Relaxed structures from a DFT study of a free-standing (001) film of 6 cation layers cut from polar orthorhombic (Pca21) Hf0.5Zr0.5O2; polar axis c, Hf and Zr in alternate planes, at -1.5% biaxial strain, with 1 × (OH⁻ added on the positive face and H⁺ added on the negative face) per 26 Å² cell

They can include metastable forms, forms that only their symmetry keeps from distorting, and reference structures, such as a clean host or a free molecule. Many lattices were held, and may come from another functional. Learned potentials proposed many of the starting structures, and made any amorphous part.

A film (2 H, 6 Hf, 25 O and 6 Zr atoms), relaxed in r2SCAN+rVV10:
39
Lattice="4.9625 0 0 -0.0016 5.1701 0 0 0 29.9" pbc="T T F"
H 3.554 4.677 7.02
O 2.826 4.012 7.103
O 4.632 0.652 7.718
O 0.651 3.057 8.204
Zr 3.794 2.433 8.381
Hf 1.303 4.893 8.408
O 2.342 1.215 9.414
O 2.813 3.835 9.653
O 0.49 4.602 10.347
O 4.531 1.954 10.364
Zr 1.374 2.738 10.821
Hf 3.64 0.151 10.901
O 2.25 1.3 12.081
O 2.715 3.906 12.154
O 4.558 0.603 12.807
O 0.423 3.192 12.78
Zr 3.643 2.394 13.404
Hf 1.334 4.959 13.412
O 2.253 1.204 14.663
O 2.7 3.807 14.691
O 4.554 1.91 15.338
O 0.37 4.49 15.297
Hf 3.61 0.145 15.956
Zr 1.336 2.725 15.953
O 2.259 1.306 17.227
O 2.703 3.919 17.246
O 4.589 0.627 17.84
O 0.412 3.217 17.88
Zr 3.657 2.394 18.497
Hf 1.308 4.965 18.54
O 2.286 1.219 19.719
O 2.716 3.822 19.78
O 4.638 1.874 20.451
O 0.378 4.503 20.522
Zr 1.465 2.676 21.048
Hf 3.516 0.192 21.057
O 2.433 1.441 22.24
O 2.75 3.972 22.406
H 3.121 3.217 22.88

A film (2 H, 6 Hf, 25 O and 6 Zr atoms), relaxed in r2SCAN+rVV10:
39
Lattice="4.9625 0 0 -0.0016 5.1701 0 0 0 29.9" pbc="T T F"
H 3.545 4.722 7.005
O 2.818 4.058 7.087
O 4.623 0.696 7.701
O 0.641 3.101 8.184
Zr 3.785 2.478 8.364
Hf 1.293 4.936 8.39
O 2.332 1.258 9.397
O 2.803 3.878 9.635
O 4.521 1.997 10.347
O 0.481 4.643 10.328
Zr 1.365 2.779 10.803
Hf 3.631 0.193 10.883
O 2.241 1.34 12.066
O 2.707 3.947 12.134
O 4.55 0.642 12.787
O 0.415 3.234 12.764
Zr 3.637 2.433 13.387
Hf 1.328 5 13.394
O 2.246 1.242 14.651
O 2.692 3.848 14.668
O 4.549 1.947 15.314
O 0.364 4.532 15.283
Hf 3.602 0.184 15.938
Zr 1.329 2.766 15.935
O 2.25 1.352 17.225
O 2.694 3.955 17.214
O 4.565 0.67 17.834
O 0.386 3.259 17.845
Zr 3.655 2.425 18.514
Hf 1.304 5.017 18.489
O 2.667 3.867 19.705
O 2.229 1.262 19.759
O 0.301 4.507 20.402
O 4.557 1.94 20.547
Hf 3.485 0.148 21.002
Zr 1.446 2.832 21.073
O 2.531 4.066 22.225
O 2.305 1.405 22.389
H 1.93 0.672 22.895

A film (2 H, 6 Hf, 25 O and 6 Zr atoms), relaxed in r2SCAN+rVV10:
39
Lattice="4.9625 0 0 -0.0016 5.1701 0 0 0 29.9" pbc="T T F"
H 1.408 1.997 6.975
O 2.115 1.324 7.093
O 0.407 3.25 7.744
O 4.353 0.517 8.162
Zr 3.685 2.329 8.371
Hf 1.192 5.026 8.423
O 2.667 3.85 9.435
O 2.177 1.258 9.653
O 4.473 2.026 10.357
O 0.42 4.56 10.352
Hf 3.596 0.185 10.844
Zr 1.332 2.753 10.895
O 2.719 3.933 12.093
O 2.262 1.323 12.161
O 4.576 0.63 12.762
O 0.439 3.212 12.838
Zr 3.646 2.402 13.414
Hf 1.339 4.997 13.419
O 2.263 1.224 14.697
O 2.712 3.836 14.675
O 4.566 1.925 15.334
O 0.383 4.524 15.316
Hf 3.618 0.167 15.97
Zr 1.344 2.753 15.954
O 2.706 3.938 17.235
O 2.264 1.34 17.255
O 4.577 0.655 17.864
O 0.398 3.246 17.866
Zr 3.67 2.411 18.541
Hf 1.318 5.003 18.513
O 2.682 3.854 19.728
O 2.243 1.247 19.786
O 0.315 4.492 20.424
O 4.571 1.927 20.572
Hf 3.501 0.135 21.026
Zr 1.461 2.818 21.097
O 2.547 4.051 22.248
O 2.322 1.391 22.414
H 1.947 0.662 22.925
